Relaxed structures from a DFT study of the reaction O-H* + HfCp2Cl2 → O-Hf(C5H5)2Cl* + HCl (first ligand exchange) on hydroxylated monoclinic HfO2(-111), with 2.3 terminal OH and 2.3 bridging OH per nm²

They can include metastable forms and reference structures, such as a clean host or a free molecule. Learned potentials proposed many of the starting structures, and made any amorphous part.

A slab (C10Cl2H22Hf37O78), relaxed in r2SCAN+rVV10 with the first 45 atoms held:
149
Lattice="11.8704 0 0 -4.9449 11.0328 0 0 0 30" pbc="T T F"
H 5.751 0.775 6.004
H 0.148 4.439 6
H 6.411 8.122 6.001
O 6.536 0.742 6.556
O 0.933 4.409 6.553
O 7.196 8.091 6.554
H 7.313 2.317 6.789
H 1.708 5.995 6.787
H -3.897 9.674 6.787
O 7.827 3.063 7.194
O 2.221 6.74 7.193
O -3.384 10.418 7.194
O 10.59 0.437 7.717
O 4.985 4.115 7.717
O -0.62 7.793 7.717
O 4.18 0.523 7.891
O -1.425 4.201 7.891
O 4.84 7.878 7.891
O 1.743 1.992 8.309
Hf 9.5 2.307 8.263
O 8.008 5.67 8.308
Hf 3.895 5.984 8.263
O 2.403 9.348 8.307
Hf -1.71 9.662 8.263
Hf 6.26 0.164 8.485
O 8.253 0.694 8.528
Hf 3.756 2.563 8.468
Hf 0.655 3.841 8.484
O 2.648 4.372 8.528
Hf -1.849 6.241 8.467
Hf 6.92 7.519 8.484
O -2.957 8.05 8.527
Hf 4.416 9.918 8.467
Hf 0.508 0.409 8.787
Hf 6.774 4.087 8.787
Hf 1.168 7.764 8.787
O 5.817 2.115 9.188
O 0.213 5.793 9.187
O 6.478 9.47 9.187
O -0.555 2.245 9.378
O 5.71 5.923 9.378
O 0.105 9.6 9.378
O 8.502 3.201 9.729
O 2.897 6.879 9.728
O -2.708 10.556 9.728
O 3.69 2.741 10.43
O -1.909 6.451 10.438
O 4.364 10.125 10.432
O 6.602 0.139 10.793
O 1.009 3.816 10.786
O 7.281 7.508 10.792
O 0.208 0.292 10.94
O 6.475 3.984 10.935
O 0.862 7.663 10.939
Hf 5.492 1.971 11.29
Hf -0.121 5.66 11.298
Hf 6.16 9.331 11.295
Hf -0.263 2.269 11.541
Hf 5.996 5.963 11.534
O -1.38 4.087 11.601
O 4.881 7.773 11.592
Hf 0.381 9.63 11.596
O 4.229 0.406 11.672
O 9.635 1.673 11.678
Hf 8.517 3.493 11.746
O 4.019 5.37 11.664
Hf 2.9 7.182 11.743
O -1.592 9.026 11.66
Hf -2.693 10.824 11.762
Hf 8.362 0.117 11.973
Hf 2.756 3.812 11.961
Hf -2.845 7.474 12.008
O 1.787 1.755 12.375
O 8.043 5.475 12.359
O 2.414 9.164 12.353
O 7.239 1.948 12.483
O 1.625 5.647 12.485
O -3.975 9.308 12.53
O 4.566 3.039 12.806
O -1.054 6.676 12.863
O 5.203 10.32 12.852
O -0.265 2.562 13.558
O 6.008 6.277 13.557
O 0.297 9.778 13.66
O 8.819 3.491 13.895
O 3.207 7.2 13.899
O 2.42 3.705 14.023
O -2.345 10.774 14.037
O -3.14 7.375 14.122
O 3.093 11.023 14.063
Hf 1.471 1.686 14.496
Hf 7.743 5.347 14.484
Hf 2.119 9.025 14.484
O 5.602 1.408 14.713
Hf 7.613 1.924 14.786
Hf 4.502 3.279 14.753
O 0.009 5.051 14.775
Hf 1.999 5.604 14.799
Hf 5.152 10.571 14.808
O 0.234 0.111 14.917
O 6.527 3.764 14.931
Hf -1.09 6.83 14.852
O 6.302 8.771 14.873
Hf -3.609 9.289 14.88
Hf -1.253 3.444 15.033
Hf 5.007 7.162 15.03
O 0.923 7.427 15.045
Hf -0.549 10.942 15.17
O 9.677 1.557 15.403
O 3.275 1.789 15.428
O 4.059 5.267 15.385
O -2.34 5.277 15.516
O 3.933 9.007 15.545
O -1.613 8.657 15.853
O 6.623 6.297 16.025
O 1.226 10.114 16.03
O 0.435 2.692 16.084
H 0.959 3.442 16.485
H 1.706 10.838 16.507
O 7.32 1.405 16.726
O 1.734 4.948 16.714
H 7.128 6.537 16.841
O -3.711 9.376 16.927
H 8.083 1.414 17.309
H 2.508 4.912 17.283
H 1.048 8.588 17.49
H -4.392 9.847 17.465
Cl 3.784 0.122 17.606
H -0.085 6.174 17.794
Cl 8.533 6.594 18.119
Hf -2.036 8.725 18.054
C 0.437 8.274 18.317
C -0.206 7.024 18.454
H 10.622 0.031 18.6
H 1.201 1.062 18.725
C 6.549 10.58 19.026
C 0.897 0.101 19.113
C 0.084 9.069 19.427
C 6.578 9.287 19.626
H 0.4 10.084 19.603
C -0.935 7.043 19.666
H 5.745 8.601 19.694
C -3.184 10.177 19.736
H -1.535 6.239 20.056
C -4.008 9.051 20.094
C -0.77 8.308 20.257
H -2.282 10.47 20.258
H 8.174 8.187 20.662
H -1.211 8.633 21.186

A slab (C10Cl2H22Hf37O78), relaxed in r2SCAN+rVV10 with the first 45 atoms held:
149
Lattice="11.8704 0 0 -4.9449 11.0328 0 0 0 30" pbc="T T F"
H 5.751 0.775 6.004
H 0.148 4.439 6
H 6.411 8.122 6.001
O 6.536 0.742 6.556
O 0.933 4.409 6.553
O 7.196 8.091 6.554
H 7.313 2.317 6.789
H 1.708 5.995 6.787
H -3.897 9.674 6.787
O 7.827 3.063 7.194
O 2.221 6.74 7.193
O -3.384 10.418 7.194
O 10.59 0.437 7.717
O 4.985 4.115 7.717
O -0.62 7.793 7.717
O 4.18 0.523 7.891
O -1.425 4.201 7.891
O 4.84 7.878 7.891
O 1.743 1.992 8.309
Hf 9.5 2.307 8.263
O 8.008 5.67 8.308
Hf 3.895 5.984 8.263
O 2.403 9.348 8.307
Hf -1.71 9.662 8.263
Hf 6.26 0.164 8.485
O 8.253 0.694 8.528
Hf 3.756 2.563 8.468
Hf 0.655 3.841 8.484
O 2.648 4.372 8.528
Hf -1.849 6.241 8.467
Hf 6.92 7.519 8.484
O -2.957 8.05 8.527
Hf 4.416 9.918 8.467
Hf 0.508 0.409 8.787
Hf 6.774 4.087 8.787
Hf 1.168 7.764 8.787
O 5.817 2.115 9.188
O 0.213 5.793 9.187
O 6.478 9.47 9.187
O -0.555 2.245 9.378
O 5.71 5.923 9.378
O 0.105 9.6 9.378
O 8.502 3.201 9.729
O 2.897 6.879 9.728
O -2.708 10.556 9.728
O 3.699 2.761 10.425
O -1.907 6.464 10.44
O 4.374 10.144 10.431
O 6.609 0.142 10.796
O 1.008 3.827 10.776
O 7.291 7.518 10.797
O 0.205 0.29 10.95
O 6.477 3.988 10.939
O 0.857 7.66 10.942
Hf 5.497 1.974 11.288
Hf -0.122 5.662 11.295
Hf 6.159 9.331 11.292
Hf -0.264 2.28 11.54
Hf 6.001 5.971 11.535
O 4.876 7.768 11.545
O 4.227 0.408 11.624
O -1.389 4.089 11.57
Hf 0.377 9.635 11.595
O 9.643 1.669 11.715
O 4.032 5.366 11.69
Hf 2.903 7.177 11.74
O -1.596 9.028 11.675
Hf 8.516 3.495 11.75
Hf -2.69 10.84 11.761
Hf 8.359 0.115 11.98
Hf 2.753 3.812 11.956
Hf -2.842 7.473 12.02
O 1.786 1.784 12.343
O 2.417 9.159 12.334
O 8.043 5.48 12.361
O 7.238 1.953 12.488
O 1.623 5.64 12.489
O -3.979 9.31 12.561
O 4.544 3.003 12.811
O -1.061 6.657 12.877
O 5.168 10.239 12.867
O -0.235 2.652 13.545
O 6.049 6.38 13.553
O 0.315 9.823 13.656
O 8.835 3.524 13.909
O 3.225 7.193 13.889
O 2.429 3.704 14.032
O -2.306 10.838 13.953
O -3.127 7.399 14.148
O 3.084 11.024 14.073
Hf 1.489 1.712 14.467
Hf 7.758 5.361 14.489
Hf 2.141 9.017 14.452
O 0.205 0.149 14.7
O 5.604 1.41 14.769
Hf 7.623 1.939 14.8
Hf 4.497 3.267 14.754
O 6.509 3.782 14.845
O 0.001 5.068 14.82
Hf 2.003 5.609 14.803
Hf -3.591 9.377 14.822
Hf 5.149 10.577 14.81
Hf -1.09 6.849 14.864
Hf -1.25 3.449 15.045
O 0.925 7.432 15.011
Hf 5.023 7.162 15.05
O 6.364 8.803 15.103
Hf -0.564 10.94 15.194
O 9.707 1.538 15.332
O 4.076 5.276 15.371
O 3.267 1.771 15.471
O 3.935 8.987 15.526
O -2.353 5.312 15.576
O -1.591 8.757 15.786
O 1.257 10.058 16.011
O 0.435 2.66 16.082
O 6.611 6.202 16.054
H 0.964 3.385 16.508
H 1.742 10.647 16.608
O 1.76 4.953 16.714
O -3.202 10.272 16.682
O 7.48 1.698 16.77
H 7.092 6.658 16.779
H -3.717 10.917 17.201
H 6.69 1.852 17.296
H 2.531 4.913 17.286
H -0.422 6.189 17.304
H 1.105 8.389 17.527
Cl 4.309 0.228 17.746
Hf -1.934 9.045 17.958
C -0.506 6.955 18.068
Cl 7.809 7.79 18.138
C 0.366 8.057 18.236
H 6.877 10.704 18.795
H 0.644 2.215 19.139
C 0.868 0.036 19.244
C -1.349 6.884 19.199
H -2.124 6.154 19.366
C 1.205 1.35 19.47
C 0.05 8.671 19.464
C -3.029 10.218 19.788
H 0.515 9.557 19.863
C -1.01 7.948 20.059
C 2.414 1.385 20.235
H -3.321 9.29 20.276
C 2.818 0.095 20.472
H 2.926 2.281 20.557
H -1.477 8.174 21.005
H -1.258 10.832 21.043

A slab (C10Cl2H22Hf37O78), relaxed in r2SCAN+rVV10 with the first 45 atoms held:
149
Lattice="11.8704 0 0 -4.9449 11.0328 0 0 0 30" pbc="T T F"
H 5.751 0.775 6.004
H 0.148 4.439 6
H 6.411 8.122 6.001
O 6.536 0.742 6.556
O 0.933 4.409 6.553
O 7.196 8.091 6.554
H 7.313 2.317 6.789
H 1.708 5.995 6.787
H -3.897 9.674 6.787
O 7.827 3.063 7.194
O 2.221 6.74 7.193
O -3.384 10.418 7.194
O 10.59 0.437 7.717
O 4.985 4.115 7.717
O -0.62 7.793 7.717
O 4.18 0.523 7.891
O -1.425 4.201 7.891
O 4.84 7.878 7.891
O 1.743 1.992 8.309
Hf 9.5 2.307 8.263
O 8.008 5.67 8.308
Hf 3.895 5.984 8.263
O 2.403 9.348 8.307
Hf -1.71 9.662 8.263
Hf 6.26 0.164 8.485
O 8.253 0.694 8.528
Hf 3.756 2.563 8.468
Hf 0.655 3.841 8.484
O 2.648 4.372 8.528
Hf -1.849 6.241 8.467
Hf 6.92 7.519 8.484
O -2.957 8.05 8.527
Hf 4.416 9.918 8.467
Hf 0.508 0.409 8.787
Hf 6.774 4.087 8.787
Hf 1.168 7.764 8.787
O 5.817 2.115 9.188
O 0.213 5.793 9.187
O 6.478 9.47 9.187
O -0.555 2.245 9.378
O 5.71 5.923 9.378
O 0.105 9.6 9.378
O 8.502 3.201 9.729
O 2.897 6.879 9.728
O -2.708 10.556 9.728
O 3.697 2.754 10.426
O -1.907 6.463 10.44
O 4.373 10.142 10.432
O 6.608 0.142 10.797
O 1.008 3.824 10.778
O 7.289 7.515 10.794
O 0.206 0.291 10.949
O 6.477 3.988 10.937
O 0.858 7.662 10.941
Hf 5.497 1.973 11.288
Hf -0.123 5.663 11.296
Hf 6.159 9.331 11.293
Hf -0.263 2.278 11.542
Hf 6 5.97 11.532
O 4.228 0.407 11.64
O -1.387 4.089 11.573
O 4.876 7.769 11.55
Hf 0.378 9.634 11.595
O 9.643 1.67 11.712
Hf 8.517 3.496 11.749
O 4.028 5.367 11.683
Hf 2.902 7.179 11.738
O -1.595 9.028 11.672
Hf -2.692 10.834 11.763
Hf 8.362 0.114 11.981
Hf 2.754 3.811 11.954
Hf -2.844 7.474 12.018
O 2.417 9.161 12.338
O 1.787 1.775 12.353
O 8.044 5.48 12.36
O 7.24 1.955 12.488
O 1.622 5.642 12.486
O -3.979 9.307 12.553
O 4.551 3.015 12.805
O -1.061 6.661 12.876
O 5.175 10.248 12.869
O -0.24 2.644 13.547
O 6.045 6.367 13.548
O 0.309 9.805 13.658
O 8.833 3.526 13.908
O 3.221 7.194 13.885
O 2.427 3.706 14.025
O -2.311 10.816 13.985
O -3.128 7.395 14.146
O 3.085 11.025 14.072
Hf 1.481 1.71 14.477
Hf 7.756 5.362 14.49
Hf 2.139 9.017 14.459
O 0.213 0.142 14.733
O 5.606 1.413 14.743
Hf 4.497 3.272 14.747
Hf 7.628 1.939 14.792
O 0.003 5.07 14.812
Hf 2.004 5.61 14.792
Hf -3.589 9.356 14.845
Hf 5.153 10.578 14.815
O 6.514 3.777 14.864
Hf -1.088 6.846 14.865
Hf -1.249 3.455 15.046
Hf 5.018 7.165 15.039
O 0.927 7.433 15.018
O 6.355 8.794 15.084
Hf -0.547 10.946 15.183
O 9.703 1.544 15.337
O 4.071 5.274 15.366
O 3.269 1.776 15.454
O 3.935 8.99 15.525
O -2.349 5.311 15.573
O -1.602 8.725 15.833
O 6.594 6.213 16.037
O 1.269 10.085 16.012
O 0.436 2.677 16.078
H 0.964 3.402 16.505
H 1.775 10.732 16.534
O 1.761 4.96 16.711
O 7.459 1.63 16.759
H 7.08 6.628 16.787
O -3.364 10.07 16.782
H 6.674 1.805 17.284
H 2.54 4.927 17.272
H -4.04 10.565 17.304
H 0.159 6.553 17.391
Cl 4.217 0.24 17.702
H 1.114 8.995 17.911
Hf -1.996 8.976 18.001
C -0.163 7.203 18.196
Cl 8.084 7.293 18.208
H 10.955 0.94 18.427
C 0.4 8.462 18.513
C -0.025 0.51 18.871
H 6.395 9.405 19.015
H 1.279 2.31 19.161
C -1.063 6.859 19.225
C 7.097 10.21 19.175
C 1.136 1.245 19.282
H -1.658 5.963 19.269
C -0.176 8.902 19.725
C -3.436 10.05 19.711
C 2.029 0.364 19.842
C -1.082 7.909 20.162
H 0.035 9.836 20.223
H 2.983 0.624 20.28
H -3.256 9.297 20.472
H -1.678 7.941 21.06

A slab (C10Cl2H22Hf37O78), relaxed in r2SCAN+rVV10 with the first 45 atoms held:
149
Lattice="11.8704 0 0 -4.9449 11.0328 0 0 0 30" pbc="T T F"
H 5.751 0.775 6.004
H 0.148 4.439 6
H 6.411 8.122 6.001
O 6.536 0.742 6.556
O 0.933 4.409 6.553
O 7.196 8.091 6.554
H 7.313 2.317 6.789
H 1.708 5.995 6.787
H -3.897 9.674 6.787
O 7.827 3.063 7.194
O 2.221 6.74 7.193
O -3.384 10.418 7.194
O 10.59 0.437 7.717
O 4.985 4.115 7.717
O -0.62 7.793 7.717
O 4.18 0.523 7.891
O -1.425 4.201 7.891
O 4.84 7.878 7.891
O 1.743 1.992 8.309
Hf 9.5 2.307 8.263
O 8.008 5.67 8.308
Hf 3.895 5.984 8.263
O 2.403 9.348 8.307
Hf -1.71 9.662 8.263
Hf 6.26 0.164 8.485
O 8.253 0.694 8.528
Hf 3.756 2.563 8.468
Hf 0.655 3.841 8.484
O 2.648 4.372 8.528
Hf -1.849 6.241 8.467
Hf 6.92 7.519 8.484
O -2.957 8.05 8.527
Hf 4.416 9.918 8.467
Hf 0.508 0.409 8.787
Hf 6.774 4.087 8.787
Hf 1.168 7.764 8.787
O 5.817 2.116 9.188
O 0.213 5.793 9.187
O 6.478 9.47 9.187
O -0.556 2.245 9.378
O 5.71 5.923 9.378
O 0.104 9.6 9.378
O 8.502 3.201 9.728
O 2.897 6.879 9.728
O -2.708 10.556 9.728
O 3.705 2.769 10.434
O -1.905 6.454 10.434
O 4.36 10.13 10.443
O 6.624 0.147 10.798
O 1.008 3.829 10.778
O 7.272 7.516 10.798
O 0.206 0.298 10.944
O 6.472 3.974 10.942
O 0.863 7.656 10.939
Hf 5.502 1.975 11.298
Hf -0.116 5.654 11.296
Hf 6.131 9.346 11.321
Hf -0.268 2.28 11.542
Hf 5.998 5.959 11.54
Hf 0.396 9.636 11.546
O 4.226 0.416 11.599
O -1.387 4.093 11.596
O 4.878 7.765 11.613
O 9.632 1.677 11.694
O 4.022 5.359 11.673
O -1.589 9.039 11.68
Hf -2.691 10.86 11.741
Hf 8.512 3.489 11.751
Hf 2.9 7.17 11.752
Hf 8.382 0.103 12.027
Hf 2.758 3.8 11.977
Hf -2.847 7.469 11.986
O 1.775 1.805 12.338
O 8.038 5.474 12.344
O 2.423 9.145 12.365
O 7.242 1.941 12.52
O 1.623 5.623 12.498
O -3.971 9.312 12.527
O 4.552 3.001 12.849
O -1.066 6.675 12.859
O 5.198 10.321 12.899
O -0.258 2.593 13.56
O 5.993 6.223 13.57
O 0.37 9.902 13.575
O 8.798 3.544 13.908
O 3.186 7.174 13.903
O -2.383 10.902 13.894
O 2.437 3.672 14.078
O -3.198 7.34 14.097
O 3.081 11.001 14.129
Hf 1.476 1.705 14.482
Hf 7.742 5.352 14.49
Hf 2.12 9.027 14.512
Hf -3.634 9.328 14.717
O 5.592 1.4 14.762
Hf 7.595 1.931 14.808
Hf 4.496 3.216 14.813
O -0.01 5.082 14.76
Hf 1.979 5.605 14.81
Hf -1.119 6.889 14.827
O 6.277 8.743 14.824
O 0.253 0.117 14.881
Hf 5.142 10.567 14.946
Hf -1.263 3.476 15.032
O 6.508 3.776 15.005
Hf 4.989 7.141 15.023
O 0.891 7.452 15.01
Hf -0.597 10.834 15.039
O 9.662 1.608 15.354
O 4.067 5.254 15.418
O -1.591 8.933 15.387
O 3.254 1.669 15.576
O -2.352 5.34 15.567
O 3.889 8.943 15.551
O 0.422 2.708 16.089
O 6.677 6.359 16.107
O 1.063 10.067 16.103
H 0.936 3.46 16.492
H 7.199 7.069 16.518
H 1.591 10.812 16.5
O 7.345 1.309 16.729
O 1.712 4.988 16.729
O -3.783 8.947 16.837
H -2.87 8.62 16.979
H 8.146 1.207 17.253
H 2.495 4.953 17.284
Cl 5.668 10.585 17.541
H 1.303 1.077 17.676
H 4.935 7.885 18.119
H -1.455 10.641 18.319
C 1.519 0.607 18.624
H 6.974 6.189 18.614
Cl -2.169 7.712 18.797
Hf 7.645 9.277 18.92
C 5.565 7.863 18.995
C -2.292 10.882 18.959
C 6.628 6.983 19.256
C 0.647 0.605 19.745
H -0.313 1.093 19.793
C 5.478 8.789 20.07
H 4.765 9.594 20.15
C -2.451 10.41 20.29
C 7.196 7.35 20.506
H -1.756 9.778 20.819
C -3.673 10.91 20.78
H 8.046 6.877 20.97
C 6.462 8.434 21.018
H -4.065 10.761 21.772
H 6.63 8.916 21.967

A slab (C10ClH21Hf37O78), relaxed in r2SCAN+rVV10 with the first 45 atoms held:
147
Lattice="11.8704 0 0 -4.9449 11.0328 0 0 0 30" pbc="T T F"
H 5.751 0.775 6.004
H 0.148 4.439 6
H 6.411 8.122 6.001
O 6.536 0.742 6.556
O 0.933 4.409 6.553
O 7.196 8.091 6.554
H 7.313 2.317 6.789
H 1.708 5.995 6.787
H -3.897 9.674 6.787
O 7.827 3.063 7.194
O 2.221 6.74 7.193
O -3.384 10.418 7.194
O 10.59 0.437 7.717
O 4.985 4.115 7.717
O -0.62 7.793 7.717
O 4.18 0.523 7.891
O -1.425 4.201 7.891
O 4.84 7.878 7.891
O 1.743 1.992 8.309
Hf 9.5 2.307 8.263
O 8.008 5.67 8.308
Hf 3.895 5.984 8.263
O 2.403 9.348 8.307
Hf -1.71 9.662 8.263
Hf 6.26 0.164 8.485
O 8.253 0.694 8.528
Hf 3.756 2.563 8.468
Hf 0.655 3.841 8.484
O 2.648 4.372 8.528
Hf -1.849 6.241 8.467
Hf 6.92 7.519 8.484
O -2.957 8.05 8.527
Hf 4.416 9.918 8.467
Hf 0.508 0.409 8.787
Hf 6.774 4.087 8.787
Hf 1.168 7.764 8.787
O 5.817 2.115 9.188
O 0.213 5.793 9.187
O 6.478 9.47 9.187
O -0.555 2.245 9.378
O 5.71 5.923 9.378
O 0.105 9.6 9.378
O 8.502 3.201 9.729
O 2.897 6.879 9.728
O -2.708 10.556 9.728
O 3.699 2.763 10.433
O -1.909 6.445 10.433
O 4.359 10.117 10.435
O 6.612 0.146 10.79
O 1.008 3.825 10.784
O 7.275 7.504 10.79
O 0.206 0.297 10.939
O 6.47 3.975 10.936
O 0.865 7.661 10.941
Hf 5.493 1.974 11.295
Hf -0.113 5.654 11.29
Hf 6.153 9.333 11.296
Hf -0.267 2.274 11.541
Hf 5.997 5.951 11.544
O 4.224 0.412 11.617
O -1.38 4.088 11.616
O 4.889 7.768 11.626
Hf 0.389 9.638 11.581
O 9.625 1.678 11.672
O 4.02 5.363 11.67
Hf 2.902 7.179 11.749
O -1.585 9.034 11.689
Hf 8.512 3.486 11.75
Hf -2.691 10.848 11.755
Hf 8.357 0.118 11.987
Hf 2.758 3.803 11.976
Hf -2.851 7.47 11.988
O 1.774 1.791 12.35
O 8.037 5.462 12.352
O 2.43 9.153 12.359
O 7.233 1.947 12.508
O 1.629 5.639 12.493
O -3.968 9.309 12.513
O 4.56 3.01 12.839
O -1.061 6.675 12.837
O 5.214 10.364 12.841
O -0.28 2.53 13.571
O 5.983 6.185 13.578
O 0.385 9.916 13.615
O 8.804 3.511 13.923
O 3.201 7.201 13.918
O -2.395 10.887 13.951
O 2.423 3.681 14.057
O -3.206 7.312 14.085
O 3.098 11.016 14.087
Hf 1.479 1.685 14.493
Hf 7.741 5.342 14.498
Hf 2.12 9.042 14.513
O -0.004 5.053 14.74
O 6.26 8.735 14.728
O 5.596 1.389 14.798
Hf 7.587 1.914 14.828
Hf 4.501 3.228 14.798
Hf 1.983 5.603 14.801
Hf -1.109 6.879 14.794
Hf -3.602 9.277 14.793
Hf 5.161 10.559 14.8
O 0.247 0.09 15.001
Hf -1.257 3.455 15.032
O 6.518 3.77 15.023
Hf 5 7.145 15.019
O 0.906 7.438 15.006
Hf -0.616 10.834 15.151
O -1.524 8.867 15.304
O 9.68 1.559 15.418
O 4.058 5.254 15.419
O 3.257 1.735 15.516
O -2.344 5.324 15.574
O 3.935 9.015 15.579
O 0.423 2.704 16.102
O 6.688 6.392 16.114
O 1.135 10.04 16.106
H 0.941 3.459 16.492
H 7.206 7.14 16.478
H 1.632 10.776 16.543
O 1.702 4.999 16.732
O -3.823 8.816 16.749
O 7.349 1.335 16.762
H 8.162 1.294 17.274
H 2.508 4.944 17.252
H -0.015 0.768 17.432
H -2.586 6.363 17.559
Cl -1.454 10.895 17.792
H -0.449 7.954 17.983
H 5.509 9.563 18.021
C 0.021 0.203 18.353
C -2.384 6.949 18.444
Hf -3.258 9.32 18.508
C -1.266 7.771 18.667
C 6.215 10.07 18.666
C 0.849 0.502 19.462
H 1.54 1.329 19.52
C 8.621 7.068 19.56
H 7.681 6.551 19.685
C -1.41 8.367 19.952
C 6.61 9.631 19.953
H -0.717 9.062 20.403
C -2.618 7.915 20.51
H 6.223 8.77 20.476
C -4.304 10.556 20.452
H -3.816 10.511 21.413
H -3.014 8.184 21.476

A slab (C10ClH21Hf37O78), relaxed in r2SCAN+rVV10 with the first 45 atoms held:
147
Lattice="11.8704 0 0 -4.9449 11.0328 0 0 0 30" pbc="T T F"
H 5.751 0.775 6.004
H 0.148 4.439 6
H 6.411 8.122 6.001
O 6.536 0.742 6.556
O 0.933 4.409 6.553
O 7.196 8.091 6.554
H 7.313 2.317 6.789
H 1.708 5.995 6.787
H -3.897 9.674 6.787
O 7.827 3.063 7.194
O 2.221 6.74 7.193
O -3.384 10.418 7.194
O 10.59 0.437 7.717
O 4.985 4.115 7.717
O -0.62 7.793 7.717
O 4.18 0.523 7.891
O -1.425 4.201 7.891
O 4.84 7.878 7.891
O 1.743 1.992 8.309
Hf 9.5 2.307 8.263
O 8.008 5.67 8.308
Hf 3.895 5.984 8.263
O 2.403 9.348 8.307
Hf -1.71 9.662 8.263
Hf 6.26 0.164 8.485
O 8.253 0.694 8.528
Hf 3.756 2.563 8.468
Hf 0.655 3.841 8.484
O 2.648 4.372 8.528
Hf -1.849 6.241 8.467
Hf 6.92 7.519 8.484
O -2.957 8.05 8.527
Hf 4.416 9.918 8.467
Hf 0.508 0.409 8.787
Hf 6.774 4.087 8.787
Hf 1.168 7.764 8.787
O 5.817 2.115 9.188
O 0.213 5.793 9.187
O 6.478 9.47 9.187
O -0.555 2.245 9.378
O 5.71 5.923 9.378
O 0.105 9.6 9.378
O 8.502 3.201 9.729
O 2.897 6.879 9.728
O -2.708 10.556 9.728
O 3.699 2.763 10.433
O -1.909 6.445 10.433
O 4.358 10.117 10.435
O 6.612 0.146 10.791
O 1.008 3.825 10.784
O 7.274 7.503 10.79
O 0.206 0.297 10.939
O 6.47 3.975 10.936
O 0.864 7.66 10.941
Hf 5.493 1.974 11.295
Hf -0.114 5.654 11.29
Hf 6.153 9.332 11.295
Hf -0.268 2.275 11.541
Hf 5.996 5.951 11.544
O 4.224 0.412 11.616
O -1.381 4.088 11.615
O 4.889 7.768 11.626
Hf 0.389 9.638 11.582
O 9.625 1.678 11.672
Hf 8.511 3.487 11.75
O 4.02 5.363 11.67
Hf 2.902 7.179 11.749
O -1.585 9.034 11.689
Hf -2.691 10.848 11.755
Hf 8.357 0.118 11.987
Hf 2.758 3.803 11.976
Hf -2.851 7.47 11.988
O 1.774 1.791 12.35
O 8.037 5.462 12.353
O 2.429 9.153 12.359
O 7.233 1.947 12.509
O 1.629 5.638 12.494
O -3.969 9.309 12.512
O 4.559 3.01 12.84
O -1.061 6.675 12.837
O 5.214 10.364 12.84
O -0.28 2.53 13.571
O 5.982 6.184 13.579
O 0.384 9.916 13.615
O 8.803 3.511 13.923
O 3.2 7.2 13.918
O -2.396 10.886 13.952
O 2.423 3.681 14.058
O -3.206 7.313 14.086
O 3.098 11.016 14.087
Hf 1.479 1.685 14.492
Hf 7.741 5.342 14.498
Hf 2.119 9.042 14.513
O -0.004 5.053 14.74
O 6.259 8.735 14.727
O 5.596 1.389 14.798
Hf 7.588 1.914 14.827
Hf 4.501 3.227 14.798
Hf 1.984 5.602 14.802
Hf -1.109 6.878 14.794
Hf -3.603 9.277 14.793
Hf 5.16 10.559 14.799
O 0.246 0.091 15
Hf -1.258 3.456 15.032
O 6.518 3.769 15.024
Hf 4.999 7.144 15.019
O 0.906 7.438 15.005
Hf -0.617 10.833 15.153
O -1.525 8.866 15.305
O 9.679 1.559 15.418
O 4.058 5.254 15.419
O 3.257 1.733 15.517
O -2.345 5.324 15.575
O 3.935 9.014 15.579
O 0.423 2.703 16.101
O 6.688 6.393 16.114
O 1.135 10.041 16.105
H 0.94 3.458 16.493
H 7.205 7.141 16.478
H 1.633 10.778 16.541
O 1.703 4.999 16.732
O -3.826 8.82 16.748
O 7.348 1.332 16.762
H 8.161 1.29 17.274
H 2.509 4.944 17.252
H -0.01 0.774 17.42
H -2.608 6.362 17.568
Cl -1.455 10.888 17.796
H -0.467 7.941 18.006
H 5.502 9.576 18.011
C 0.02 0.211 18.343
C -2.411 6.948 18.454
Hf -3.27 9.325 18.51
C -1.29 7.764 18.684
C 6.207 10.083 18.657
C 0.844 0.511 19.454
H 1.538 1.335 19.511
C 8.587 7.072 19.562
H 7.643 6.561 19.682
C 6.594 9.648 19.948
C -1.441 8.363 19.967
H -0.749 9.055 20.423
C -4.317 10.57 20.447
C -2.655 7.917 20.516
H 6.201 8.791 20.473
H -3.833 10.527 21.411
H -3.057 8.191 21.479
